Relaxed structures from a DFT study of the aqueous equilibrium [ZnF3(H2O)2]⁻ + F⁻ ⇌ [ZnF4]²⁻ + 2 H2O

They can include metastable forms and fragments. Learned potentials proposed many of the starting structures.

A dissolved species (4 F and 1 Zn atoms, charge -2, singlet), relaxed in B3LYP-D4 in a continuum of water:
5
pbc="F F F"
Zn -0.001 0 -0.001
F 0.739 1.76 0.33
F 0.159 -0.428 -1.884
F -1.869 -0.021 0.511
F 0.973 -1.311 1.042

A dissolved species with 12 outer waters (4 F, 24 H, 12 O and 1 Zn atoms, charge -2, singlet), relaxed in B3LYP-D4 in a continuum of water:
41
pbc="F F F"
Zn -0.839 -1.267 0.419
F -0.129 0.531 0.19
F -0.101 -2.461 -0.905
F -2.757 -1.123 0.215
F -0.27 -1.839 2.175
O 2.392 -1.428 2.182
H 1.42 -1.571 2.26
H 2.483 -0.475 1.987
O -1.884 -3.879 2.932
H -1.261 -3.156 2.698
H -2.681 -3.683 2.392
O 2.571 -2.374 -0.458
H 2.569 -2.117 0.494
H 1.616 -2.45 -0.68
O 0.96 1.081 -2.226
H 1.885 0.809 -2.012
H 0.483 0.865 -1.393
O -1.698 2.709 0.103
H -2.494 2.295 -0.302
H -1.113 1.933 0.251
O 3.381 0.192 -1.196
H 3.141 -0.754 -1.045
H 3.126 0.618 -0.345
O 0.381 3.732 -1.462
H 0.669 2.879 -1.859
H -0.436 3.484 -0.969
O 2.211 3.976 0.571
H 1.571 3.94 -0.187
H 3.037 4.304 0.186
O -4.068 -3.169 1.287
H -4.803 -2.813 1.81
H -3.641 -2.377 0.878
O -3.729 1.083 -0.941
H -4.629 1.217 -0.609
H -3.416 0.253 -0.506
O -0.078 -1.299 -3.354
H -0.12 -1.781 -2.499
H 0.288 -0.426 -3.095
O 2.272 1.267 1.149
H 1.368 1.028 0.843
H 2.323 2.244 1.021

A dissolved species with 12 outer waters (4 F, 28 H, 14 O and 1 Zn atoms, charge -2, singlet), relaxed in B3LYP-D4 in a continuum of water:
47
pbc="F F F"
Zn -0.67 -0.019 0.514
F 1.331 -0.416 0.57
F -1.167 -1.298 -0.996
F -0.414 1.537 -0.787
F -1.008 -1.55 1.898
O -2.763 0.535 0.816
O -0.392 1.443 2.194
H -3.334 0.168 0.11
H -2.859 1.51 0.824
H 0.571 1.658 2.224
H -0.598 0.962 3.033
O 0.726 0.936 -3.095
H 0.246 1.169 -2.26
H 0.412 0.028 -3.309
O -0.068 -1.751 -3.328
H 0.801 -2.162 -3.128
H -0.491 -1.629 -2.44
O 1.365 3.376 -0.302
H 0.649 2.708 -0.486
H 0.902 4.155 0.037
O -2.303 3.243 1.36
H -1.558 2.738 1.763
H -2.808 3.59 2.11
O 2.776 -0.141 -1.563
H 2.153 0.315 -2.179
H 2.233 -0.257 -0.734
O 2.307 1.747 1.752
H 2.113 2.415 1.055
H 2.089 0.89 1.311
O 0.452 -3.63 1.1
H -0.074 -2.845 1.388
H 0.926 -3.324 0.312
O -1.016 -0.322 4.196
H -1.929 -0.24 4.508
H -1.066 -0.902 3.39
O -3.745 -1.276 -1.013
H -2.759 -1.338 -1.153
H -4.152 -1.287 -1.891
O -3.396 -2.721 1.46
H -3.687 -2.331 0.614
H -2.526 -2.292 1.627
O 4.833 1.539 -0.855
H 4.103 0.936 -1.139
H 5.502 1.46 -1.551
O 2.477 -2.687 -2.529
H 3.119 -2.856 -3.235
H 2.696 -1.781 -2.192
